Relaxed structures from a DFT study of Mo((CH3)3CN)2(N(CH3)2) adsorbed on Mo/N-terminated β-Mo2N(001)

They can include metastable forms and reference structures, such as a clean host or a free molecule. Learned potentials proposed many of the starting structures, and made any amorphous part.

A slab (C10H24Mo109N57), relaxed in rev-vdW-DF2 with the first 108 atoms held:
200
Lattice="12.7318 0 0 0 12.7318 0 0 0 27.5" pbc="T T F"
Mo 2.132 0 6
Mo 6.376 0 6
Mo 10.62 0 6
Mo 2.132 4.244 6
Mo 6.376 4.244 6
Mo 10.62 4.244 6
Mo 2.132 8.488 6
Mo 6.376 8.488 6
Mo 10.62 8.488 6
N 0.01 0 6.094
N 4.254 0 6.094
N 8.498 0 6.094
N 0.01 4.244 6.094
N 4.254 4.244 6.094
N 8.498 4.244 6.094
N 0.01 8.488 6.094
N 4.254 8.488 6.094
N 8.498 8.488 6.094
Mo 0.01 2.122 6.189
Mo 4.254 2.122 6.189
Mo 8.498 2.122 6.189
Mo 0.01 6.366 6.189
Mo 4.254 6.366 6.189
Mo 8.498 6.366 6.189
Mo 0.01 10.61 6.189
Mo 4.254 10.61 6.189
Mo 8.498 10.61 6.189
Mo 2.132 2.122 7.997
Mo 6.376 2.122 7.997
Mo 10.62 2.122 7.997
Mo 2.132 6.366 7.997
Mo 6.376 6.366 7.997
Mo 10.62 6.366 7.997
Mo 2.132 10.61 7.997
Mo 6.376 10.61 7.997
Mo 10.62 10.61 7.997
N 2.132 0 8.091
N 6.376 0 8.091
N 10.62 0 8.091
N 2.132 4.244 8.091
N 6.376 4.244 8.091
N 10.62 4.244 8.091
N 2.132 8.488 8.091
N 6.376 8.488 8.091
N 10.62 8.488 8.091
Mo 0.01 0 8.185
Mo 4.254 0 8.185
Mo 8.498 0 8.185
Mo 0.01 4.244 8.185
Mo 4.254 4.244 8.185
Mo 8.498 4.244 8.185
Mo 0.01 8.488 8.185
Mo 4.254 8.488 8.185
Mo 8.498 8.488 8.185
Mo 0.01 2.122 9.993
Mo 4.254 2.122 9.993
Mo 8.498 2.122 9.993
Mo 0.01 6.366 9.993
Mo 4.254 6.366 9.993
Mo 8.498 6.366 9.993
Mo 0.01 10.61 9.993
Mo 4.254 10.61 9.993
Mo 8.498 10.61 9.993
N 2.132 2.122 10.088
N 6.376 2.122 10.088
N 10.62 2.122 10.088
N 2.132 6.366 10.088
N 6.376 6.366 10.088
N 10.62 6.366 10.088
N 2.132 10.61 10.088
N 6.376 10.61 10.088
N 10.62 10.61 10.088
Mo 2.132 0 10.182
Mo 6.376 0 10.182
Mo 10.62 0 10.182
Mo 2.132 4.244 10.182
Mo 6.376 4.244 10.182
Mo 10.62 4.244 10.182
Mo 2.132 8.488 10.182
Mo 6.376 8.488 10.182
Mo 10.62 8.488 10.182
Mo 0.01 0 11.99
Mo 4.254 0 11.99
Mo 8.498 0 11.99
Mo 0.01 4.244 11.99
Mo 4.254 4.244 11.99
Mo 8.498 4.244 11.99
Mo 0.01 8.488 11.99
Mo 4.254 8.488 11.99
Mo 8.498 8.488 11.99
N 0.01 2.122 12.084
N 4.254 2.122 12.084
N 8.498 2.122 12.084
N 0.01 6.366 12.084
N 4.254 6.366 12.084
N 8.498 6.366 12.084
N 0.01 10.61 12.084
N 4.254 10.61 12.084
N 8.498 10.61 12.084
Mo 2.132 2.122 12.178
Mo 6.376 2.122 12.178
Mo 10.62 2.122 12.178
Mo 2.132 6.366 12.178
Mo 6.376 6.366 12.178
Mo 10.62 6.366 12.178
Mo 2.132 10.61 12.178
Mo 6.376 10.61 12.178
Mo 10.62 10.61 12.178
N 4.256 0.006 14.046
N 0.019 4.247 14.045
N 4.257 4.236 14.037
N 8.496 8.487 14.048
N 8.494 12.729 14.046
N 0.006 0.003 14.055
Mo 10.589 0.007 14.136
N 8.498 4.243 14.056
Mo 10.61 4.244 14.095
Mo 6.391 4.251 14.076
N 0.004 8.488 14.058
Mo 2.132 8.486 14.142
N 4.252 8.488 14.058
Mo 6.371 8.487 14.147
Mo 6.402 12.721 14.108
Mo 2.133 0.005 14.158
Mo 4.19 2.12 14.235
Mo 8.548 2.13 14.237
Mo 2.142 4.239 14.158
Mo 10.622 8.483 14.159
Mo 0.029 2.118 14.253
Mo 0.006 6.367 14.257
Mo 4.268 6.36 14.26
Mo 8.488 6.364 14.258
Mo 4.274 10.614 14.26
Mo 8.497 10.609 14.262
Mo 12.725 10.608 14.258
Mo 2.099 2.115 15.953
Mo 10.584 2.128 15.992
Mo 0.046 4.241 16.04
Mo 2.12 6.38 15.965
Mo 6.372 6.369 15.955
Mo 10.6 6.357 15.968
Mo 8.493 8.496 16.032
Mo 2.123 10.594 15.966
Mo 6.362 10.606 15.961
Mo 10.621 10.605 15.966
Mo 4.219 12.728 16.044
Mo 6.354 2.117 16.095
Mo 4.21 4.243 16.055
Mo 0.02 8.493 16.055
Mo 4.278 8.485 16.053
Mo 0.047 12.71 16.052
Mo 8.558 0.102 16.172
Mo 8.528 4.144 16.211
N 10.668 4.248 16.191
N 6.336 4.314 16.179
N 6.355 12.663 16.21
N 2.117 4.245 16.331
N 2.146 8.486 16.299
N 6.386 8.488 16.327
N 10.624 8.494 16.313
N 2.132 12.724 16.338
N 10.679 12.718 16.251
N 6.254 2.114 18.136
Mo 8.137 2.192 18.088
H 3.784 3.513 18.083
H 9.955 6.514 18.07
N 8.7 4.03 18.243
H 3.746 1.124 18.255
N 8.638 0.126 18.377
H 11.149 5.198 18.535
H 6.678 12.075 18.592
H 10.669 0.703 18.664
H 5.218 4.501 18.673
H 7.624 6.432 18.766
C 4.516 3.687 18.91
C 10.304 5.813 18.873
H 10.348 11.705 18.946
H 7.998 10.936 19.013
C 7.665 11.99 19.066
C 9.929 12.726 19.069
C 4.27 1.202 19.23
C 5.262 2.372 19.189
C 9.111 4.944 19.311
H 4.78 0.252 19.443
C 7.939 5.874 19.666
H 10.649 6.463 19.692
H 3.896 4.001 19.765
H 3.496 1.363 19.998
H 7.074 5.305 20.035
H 7.572 12.264 20.136
H 9.806 0.182 20.153
H 10.419 3.496 20.275
H 8.233 6.603 20.438
C 9.553 4.125 20.537
C 5.967 2.471 20.552
H 6.641 3.338 20.579
H 6.55 1.558 20.751
H 8.741 3.471 20.889
H 5.232 2.588 21.364
H 9.842 4.782 21.373

A slab (C10H24Mo109N57), relaxed in rev-vdW-DF2 with the first 108 atoms held:
200
Lattice="12.7318 0 0 0 12.7318 0 0 0 27.5" pbc="T T F"
Mo 2.132 0 6
Mo 6.376 0 6
Mo 10.62 0 6
Mo 2.132 4.244 6
Mo 6.376 4.244 6
Mo 10.62 4.244 6
Mo 2.132 8.488 6
Mo 6.376 8.488 6
Mo 10.62 8.488 6
N 0.01 0 6.094
N 4.254 0 6.094
N 8.498 0 6.094
N 0.01 4.244 6.094
N 4.254 4.244 6.094
N 8.498 4.244 6.094
N 0.01 8.488 6.094
N 4.254 8.488 6.094
N 8.498 8.488 6.094
Mo 0.01 2.122 6.189
Mo 4.254 2.122 6.189
Mo 8.498 2.122 6.189
Mo 0.01 6.366 6.189
Mo 4.254 6.366 6.189
Mo 8.498 6.366 6.189
Mo 0.01 10.61 6.189
Mo 4.254 10.61 6.189
Mo 8.498 10.61 6.189
Mo 2.132 2.122 7.997
Mo 6.376 2.122 7.997
Mo 10.62 2.122 7.997
Mo 2.132 6.366 7.997
Mo 6.376 6.366 7.997
Mo 10.62 6.366 7.997
Mo 2.132 10.61 7.997
Mo 6.376 10.61 7.997
Mo 10.62 10.61 7.997
N 2.132 0 8.091
N 6.376 0 8.091
N 10.62 0 8.091
N 2.132 4.244 8.091
N 6.376 4.244 8.091
N 10.62 4.244 8.091
N 2.132 8.488 8.091
N 6.376 8.488 8.091
N 10.62 8.488 8.091
Mo 0.01 0 8.185
Mo 4.254 0 8.185
Mo 8.498 0 8.185
Mo 0.01 4.244 8.185
Mo 4.254 4.244 8.185
Mo 8.498 4.244 8.185
Mo 0.01 8.488 8.185
Mo 4.254 8.488 8.185
Mo 8.498 8.488 8.185
Mo 0.01 2.122 9.993
Mo 4.254 2.122 9.993
Mo 8.498 2.122 9.993
Mo 0.01 6.366 9.993
Mo 4.254 6.366 9.993
Mo 8.498 6.366 9.993
Mo 0.01 10.61 9.993
Mo 4.254 10.61 9.993
Mo 8.498 10.61 9.993
N 2.132 2.122 10.088
N 6.376 2.122 10.088
N 10.62 2.122 10.088
N 2.132 6.366 10.088
N 6.376 6.366 10.088
N 10.62 6.366 10.088
N 2.132 10.61 10.088
N 6.376 10.61 10.088
N 10.62 10.61 10.088
Mo 2.132 0 10.182
Mo 6.376 0 10.182
Mo 10.62 0 10.182
Mo 2.132 4.244 10.182
Mo 6.376 4.244 10.182
Mo 10.62 4.244 10.182
Mo 2.132 8.488 10.182
Mo 6.376 8.488 10.182
Mo 10.62 8.488 10.182
Mo 0.01 0 11.99
Mo 4.254 0 11.99
Mo 8.498 0 11.99
Mo 0.01 4.244 11.99
Mo 4.254 4.244 11.99
Mo 8.498 4.244 11.99
Mo 0.01 8.488 11.99
Mo 4.254 8.488 11.99
Mo 8.498 8.488 11.99
N 0.01 2.122 12.084
N 4.254 2.122 12.084
N 8.498 2.122 12.084
N 0.01 6.366 12.084
N 4.254 6.366 12.084
N 8.498 6.366 12.084
N 0.01 10.61 12.084
N 4.254 10.61 12.084
N 8.498 10.61 12.084
Mo 2.132 2.122 12.178
Mo 6.376 2.122 12.178
Mo 10.62 2.122 12.178
Mo 2.132 6.366 12.178
Mo 6.376 6.366 12.178
Mo 10.62 6.366 12.178
Mo 2.132 10.61 12.178
Mo 6.376 10.61 12.178
Mo 10.62 10.61 12.178
N 0.013 -0.001 14.046
N 4.261 0 14.049
N 8.503 0.009 14.044
N 0.013 4.244 14.047
N 4.261 4.244 14.049
N 8.503 4.235 14.044
N 0.012 8.488 14.048
Mo 2.117 0.003 14.111
Mo 2.117 4.241 14.111
Mo 10.644 4.258 14.101
N 4.247 8.488 14.06
Mo 6.375 8.488 14.139
N 8.497 8.488 14.057
Mo 10.615 8.488 14.142
Mo 10.644 12.718 14.101
Mo 6.377 0.006 14.154
Mo 0.081 2.122 14.245
Mo 8.415 2.122 14.23
Mo 6.378 4.238 14.154
Mo 2.135 8.488 14.171
Mo 4.27 2.122 14.255
Mo 4.242 6.369 14.26
Mo 8.515 6.362 14.255
Mo 12.729 6.362 14.264
Mo 4.241 10.607 14.26
Mo 8.515 10.614 14.255
Mo 12.729 10.614 14.264
Mo 2.111 2.122 15.992
Mo 6.369 2.122 15.967
Mo 4.296 4.257 16.045
Mo 8.445 4.258 16.04
Mo 2.119 6.356 15.971
Mo 6.369 6.38 15.963
Mo 10.61 6.367 15.964
Mo 12.728 8.487 16.03
Mo 2.119 10.62 15.971
Mo 6.369 10.596 15.963
Mo 10.61 10.609 15.964
Mo 4.296 12.719 16.045
Mo 8.445 12.718 16.04
Mo 10.611 2.122 16.081
Mo 4.262 8.488 16.057
Mo 8.518 8.488 16.053
N 2.179 0 16.213
Mo 0.034 0.1 16.196
Mo 0.034 4.144 16.197
N 2.179 4.244 16.213
N 10.574 4.295 16.202
N 10.573 12.68 16.203
N 6.368 4.246 16.346
N 2.13 8.488 16.32
N 6.387 8.488 16.298
N 10.624 8.488 16.322
N 6.368 12.73 16.345
Mo 12.398 2.122 18.077
H 1.636 6.362 18.179
H 1.628 10.608 18.179
N 0.159 0.272 18.264
N 10.294 2.124 18.254
N 0.161 3.971 18.265
H 10.126 0.02 18.504
H 10.129 4.228 18.504
H 8.572 0.933 18.594
H 8.574 3.318 18.59
H 2.668 4.953 18.69
H 11.934 6.423 18.697
H 11.921 10.556 18.694
H 2.662 12.015 18.689
C 9.658 0.942 18.856
C 9.659 3.307 18.855
C 1.86 5.631 18.996
C 1.853 11.339 18.995
C 0.576 4.863 19.349
C 0.57 12.109 19.348
C 12.19 5.884 19.627
C 12.18 11.092 19.624
H 2.206 6.238 19.847
H 2.197 10.731 19.847
H 9.724 0.981 19.962
H 9.723 3.268 19.96
H 11.285 5.391 20.008
H 11.278 11.587 20.008
H 1.674 0.903 20.447
H 1.677 3.333 20.445
H 12.522 6.624 20.373
H 12.51 10.349 20.368
C 0.834 0.212 20.613
C 0.839 4.027 20.613
H 12.669 0.801 20.872
H 12.673 3.442 20.874
H 1.087 4.668 21.473
H 1.077 12.302 21.473

A slab (C10H24Mo109N57), relaxed in rev-vdW-DF2 with the first 108 atoms held:
200
Lattice="12.7318 0 0 0 12.7318 0 0 0 27.5" pbc="T T F"
Mo 2.132 0 6
Mo 6.376 0 6
Mo 10.62 0 6
Mo 2.132 4.244 6
Mo 6.376 4.244 6
Mo 10.62 4.244 6
Mo 2.132 8.488 6
Mo 6.376 8.488 6
Mo 10.62 8.488 6
N 0.01 0 6.094
N 4.254 0 6.094
N 8.498 0 6.094
N 0.01 4.244 6.094
N 4.254 4.244 6.094
N 8.498 4.244 6.094
N 0.01 8.488 6.094
N 4.254 8.488 6.094
N 8.498 8.488 6.094
Mo 0.01 2.122 6.189
Mo 4.254 2.122 6.189
Mo 8.498 2.122 6.189
Mo 0.01 6.366 6.189
Mo 4.254 6.366 6.189
Mo 8.498 6.366 6.189
Mo 0.01 10.61 6.189
Mo 4.254 10.61 6.189
Mo 8.498 10.61 6.189
Mo 2.132 2.122 7.997
Mo 6.376 2.122 7.997
Mo 10.62 2.122 7.997
Mo 2.132 6.366 7.997
Mo 6.376 6.366 7.997
Mo 10.62 6.366 7.997
Mo 2.132 10.61 7.997
Mo 6.376 10.61 7.997
Mo 10.62 10.61 7.997
N 2.132 0 8.091
N 6.376 0 8.091
N 10.62 0 8.091
N 2.132 4.244 8.091
N 6.376 4.244 8.091
N 10.62 4.244 8.091
N 2.132 8.488 8.091
N 6.376 8.488 8.091
N 10.62 8.488 8.091
Mo 0.01 0 8.185
Mo 4.254 0 8.185
Mo 8.498 0 8.185
Mo 0.01 4.244 8.185
Mo 4.254 4.244 8.185
Mo 8.498 4.244 8.185
Mo 0.01 8.488 8.185
Mo 4.254 8.488 8.185
Mo 8.498 8.488 8.185
Mo 0.01 2.122 9.993
Mo 4.254 2.122 9.993
Mo 8.498 2.122 9.993
Mo 0.01 6.366 9.993
Mo 4.254 6.366 9.993
Mo 8.498 6.366 9.993
Mo 0.01 10.61 9.993
Mo 4.254 10.61 9.993
Mo 8.498 10.61 9.993
N 2.132 2.122 10.088
N 6.376 2.122 10.088
N 10.62 2.122 10.088
N 2.132 6.366 10.088
N 6.376 6.366 10.088
N 10.62 6.366 10.088
N 2.132 10.61 10.088
N 6.376 10.61 10.088
N 10.62 10.61 10.088
Mo 2.132 0 10.182
Mo 6.376 0 10.182
Mo 10.62 0 10.182
Mo 2.132 4.244 10.182
Mo 6.376 4.244 10.182
Mo 10.62 4.244 10.182
Mo 2.132 8.488 10.182
Mo 6.376 8.488 10.182
Mo 10.62 8.488 10.182
Mo 0.01 0 11.99
Mo 4.254 0 11.99
Mo 8.498 0 11.99
Mo 0.01 4.244 11.99
Mo 4.254 4.244 11.99
Mo 8.498 4.244 11.99
Mo 0.01 8.488 11.99
Mo 4.254 8.488 11.99
Mo 8.498 8.488 11.99
N 0.01 2.122 12.084
N 4.254 2.122 12.084
N 8.498 2.122 12.084
N 0.01 6.366 12.084
N 4.254 6.366 12.084
N 8.498 6.366 12.084
N 0.01 10.61 12.084
N 4.254 10.61 12.084
N 8.498 10.61 12.084
Mo 2.132 2.122 12.178
Mo 6.376 2.122 12.178
Mo 10.62 2.122 12.178
Mo 2.132 6.366 12.178
Mo 6.376 6.366 12.178
Mo 10.62 6.366 12.178
Mo 2.132 10.61 12.178
Mo 6.376 10.61 12.178
Mo 10.62 10.61 12.178
N 0.01 0.007 14.03
N 0.01 4.255 14.043
N 4.253 8.497 14.046
N 8.498 8.497 14.046
Mo 2.105 0.019 14.11
Mo 10.647 0.019 14.111
Mo 2.136 4.242 14.138
N 4.255 4.246 14.055
Mo 6.376 4.247 14.145
N 8.497 4.246 14.055
Mo 10.615 4.242 14.138
N 0.01 8.501 14.051
Mo 2.118 8.497 14.122
Mo 10.634 8.497 14.123
N 4.248 12.727 14.055
N 8.504 12.728 14.055
Mo 0.01 2.146 14.247
Mo 6.376 8.502 14.166
Mo 0.01 10.621 14.236
Mo 6.376 12.72 14.16
Mo 4.231 2.118 14.259
Mo 8.52 2.119 14.259
Mo 0.01 6.366 14.251
Mo 4.243 6.369 14.261
Mo 8.509 6.369 14.261
Mo 4.301 10.608 14.256
Mo 8.451 10.608 14.256
Mo 4.3 0 16.049
Mo 8.452 0 16.049
Mo 2.152 2.131 15.96
Mo 6.376 2.131 15.964
Mo 10.599 2.131 15.961
Mo 0.01 4.255 16.034
Mo 2.124 6.353 15.962
Mo 6.376 6.354 15.969
Mo 10.628 6.353 15.961
Mo 6.376 10.604 15.969
Mo 4.248 4.244 16.05
Mo 8.503 4.244 16.05
Mo 0.009 8.533 16.068
Mo 4.259 8.464 16.06
Mo 8.493 8.464 16.061
Mo 0.01 12.679 16.129
N 2.175 0.051 16.217
N 10.576 0.051 16.218
N 2.14 8.419 16.235
N 10.611 8.419 16.236
Mo 2.112 10.59 16.151
Mo 10.64 10.59 16.151
N 2.13 4.242 16.312
N 6.376 4.242 16.302
N 10.622 4.242 16.311
N 6.376 8.481 16.327
N 6.376 12.73 16.356
Mo 0.011 10.784 18.01
H 4.36 9.012 18.211
H 8.395 9.015 18.213
N 1.899 10.438 18.215
N 10.856 10.436 18.215
N 0.011 0.193 18.291
H 2.113 0.374 18.521
H 10.642 0.377 18.525
H 2.918 7.957 18.626
H 9.833 7.953 18.626
H 1.187 1.902 18.717
H 11.569 1.904 18.716
H 4.363 11.419 18.694
H 8.396 11.42 18.709
C 1.191 0.807 18.916
C 11.565 0.809 18.917
C 3.578 8.762 18.973
C 9.177 8.761 18.974
C 2.792 10.041 19.309
C 9.967 10.036 19.311
C 3.805 11.16 19.612
C 8.957 11.156 19.623
H 4.143 8.404 19.847
H 8.611 8.404 19.849
H 1.168 0.673 20.015
H 11.59 0.677 20.017
H 3.309 12.063 19.991
H 9.456 12.057 20.004
H 1.256 8.922 20.377
H 11.509 8.913 20.367
H 4.531 10.821 20.369
H 8.234 10.815 20.382
C 1.936 9.769 20.558
C 10.83 9.759 20.555
H 11.431 10.649 20.805
H 1.336 10.66 20.807
H 2.563 9.529 21.43
H 10.206 9.515 21.429

A slab (C10H24Mo109N57), relaxed in rev-vdW-DF2 with the first 108 atoms held:
200
Lattice="12.7318 0 0 0 12.7318 0 0 0 27.5" pbc="T T F"
Mo 2.132 0 6
Mo 6.376 0 6
Mo 10.62 0 6
Mo 2.132 4.244 6
Mo 6.376 4.244 6
Mo 10.62 4.244 6
Mo 2.132 8.488 6
Mo 6.376 8.488 6
Mo 10.62 8.488 6
N 0.01 0 6.094
N 4.254 0 6.094
N 8.498 0 6.094
N 0.01 4.244 6.094
N 4.254 4.244 6.094
N 8.498 4.244 6.094
N 0.01 8.488 6.094
N 4.254 8.488 6.094
N 8.498 8.488 6.094
Mo 0.01 2.122 6.189
Mo 4.254 2.122 6.189
Mo 8.498 2.122 6.189
Mo 0.01 6.366 6.189
Mo 4.254 6.366 6.189
Mo 8.498 6.366 6.189
Mo 0.01 10.61 6.189
Mo 4.254 10.61 6.189
Mo 8.498 10.61 6.189
Mo 2.132 2.122 7.997
Mo 6.376 2.122 7.997
Mo 10.62 2.122 7.997
Mo 2.132 6.366 7.997
Mo 6.376 6.366 7.997
Mo 10.62 6.366 7.997
Mo 2.132 10.61 7.997
Mo 6.376 10.61 7.997
Mo 10.62 10.61 7.997
N 2.132 0 8.091
N 6.376 0 8.091
N 10.62 0 8.091
N 2.132 4.244 8.091
N 6.376 4.244 8.091
N 10.62 4.244 8.091
N 2.132 8.488 8.091
N 6.376 8.488 8.091
N 10.62 8.488 8.091
Mo 0.01 0 8.185
Mo 4.254 0 8.185
Mo 8.498 0 8.185
Mo 0.01 4.244 8.185
Mo 4.254 4.244 8.185
Mo 8.498 4.244 8.185
Mo 0.01 8.488 8.185
Mo 4.254 8.488 8.185
Mo 8.498 8.488 8.185
Mo 0.01 2.122 9.993
Mo 4.254 2.122 9.993
Mo 8.498 2.122 9.993
Mo 0.01 6.366 9.993
Mo 4.254 6.366 9.993
Mo 8.498 6.366 9.993
Mo 0.01 10.61 9.993
Mo 4.254 10.61 9.993
Mo 8.498 10.61 9.993
N 2.132 2.122 10.088
N 6.376 2.122 10.088
N 10.62 2.122 10.088
N 2.132 6.366 10.088
N 6.376 6.366 10.088
N 10.62 6.366 10.088
N 2.132 10.61 10.088
N 6.376 10.61 10.088
N 10.62 10.61 10.088
Mo 2.132 0 10.182
Mo 6.376 0 10.182
Mo 10.62 0 10.182
Mo 2.132 4.244 10.182
Mo 6.376 4.244 10.182
Mo 10.62 4.244 10.182
Mo 2.132 8.488 10.182
Mo 6.376 8.488 10.182
Mo 10.62 8.488 10.182
Mo 0.01 0 11.99
Mo 4.254 0 11.99
Mo 8.498 0 11.99
Mo 0.01 4.244 11.99
Mo 4.254 4.244 11.99
Mo 8.498 4.244 11.99
Mo 0.01 8.488 11.99
Mo 4.254 8.488 11.99
Mo 8.498 8.488 11.99
N 0.01 2.122 12.084
N 4.254 2.122 12.084
N 8.498 2.122 12.084
N 0.01 6.366 12.084
N 4.254 6.366 12.084
N 8.498 6.366 12.084
N 0.01 10.61 12.084
N 4.254 10.61 12.084
N 8.498 10.61 12.084
Mo 2.132 2.122 12.178
Mo 6.376 2.122 12.178
Mo 10.62 2.122 12.178
Mo 2.132 6.366 12.178
Mo 6.376 6.366 12.178
Mo 10.62 6.366 12.178
Mo 2.132 10.61 12.178
Mo 6.376 10.61 12.178
Mo 10.62 10.61 12.178
Mo 2.163 8.495 13.884
N 0.007 0.007 14.046
N 4.249 4.245 14.045
N 0.009 4.255 14.044
Mo 2.136 0.024 14.137
N 8.491 -0.001 14.065
Mo 2.133 4.204 14.09
N 8.493 4.248 14.065
N 0.032 8.482 14.08
N 4.246 8.484 14.078
Mo 6.386 8.489 14.063
N 8.524 8.492 14.053
N 4.249 12.727 14.06
Mo 0.023 2.122 14.249
Mo 6.364 4.26 14.159
Mo 10.621 4.263 14.151
Mo 10.654 8.488 14.187
Mo 0.001 10.618 14.241
Mo 6.368 12.71 14.169
Mo 10.612 12.727 14.153
Mo 4.223 2.117 14.268
Mo 8.486 2.126 14.254
Mo 4.284 6.386 14.265
Mo 8.504 6.366 14.258
Mo 12.699 6.373 14.271
Mo 4.267 10.58 14.27
Mo 8.491 10.62 14.256
Mo 6.388 6.369 15.949
N 2.075 8.451 15.925
Mo 0.013 0.046 16.032
Mo 4.236 0.005 16.049
Mo 2.114 2.101 15.988
Mo 6.375 2.116 15.966
Mo 10.596 2.124 15.965
Mo 4.27 4.236 16.041
Mo 12.711 4.215 16.035
Mo 10.617 6.356 15.988
Mo 8.543 8.496 16.041
Mo 1.965 10.594 15.975
Mo 6.385 10.613 15.969
Mo 10.599 10.636 15.973
Mo 8.485 0.043 16.06
Mo 8.494 4.226 16.061
Mo 2.091 6.295 16.143
Mo 12.647 8.56 16.123
N 2.117 4.163 16.231
N 6.432 8.483 16.183
N 2.125 -0.001 16.312
N 6.361 0.004 16.332
N 10.617 0.015 16.307
N 6.377 4.243 16.327
N 10.61 4.244 16.325
Mo 4.321 8.498 16.27
N 10.571 8.485 16.389
N 1.001 9.693 17.739
Mo 2.383 8.216 17.894
H 6.676 10.085 18.187
H 11.461 11.243 18.236
N 2.218 6.132 18.331
N 4.295 8.594 18.262
H 4.303 5.773 18.36
H 3.273 4.309 18.644
H 6.803 7.593 18.551
H 0.132 6.176 18.695
H 11.158 9.528 18.721
H 0.96 12.316 18.686
H 0.884 4.554 18.821
C 3.386 5.399 18.84
H 5.231 11.016 18.787
C 1.026 5.636 19.033
C 0.479 10.213 19.031
C 5.956 10.224 19.029
C 11.697 10.453 18.98
C 5.234 8.9 19.344
H 2.292 11.375 19.382
C 1.2 11.514 19.404
C 6.265 7.766 19.497
H 5.774 6.829 19.797
H 3.494 5.518 19.936
H 0.156 8.232 19.909
H 6.575 10.558 19.877
H 11.321 10.813 19.952
H 1.133 5.742 20.131
H 1.834 8.865 20.14
C 0.754 9.135 20.099
H 7.01 8.024 20.267
H 0.902 11.856 20.408
H 3.789 9.917 20.63
C 4.482 9.064 20.675
H 3.911 8.15 20.906
H 0.518 9.497 21.112
H 5.186 9.24 21.502
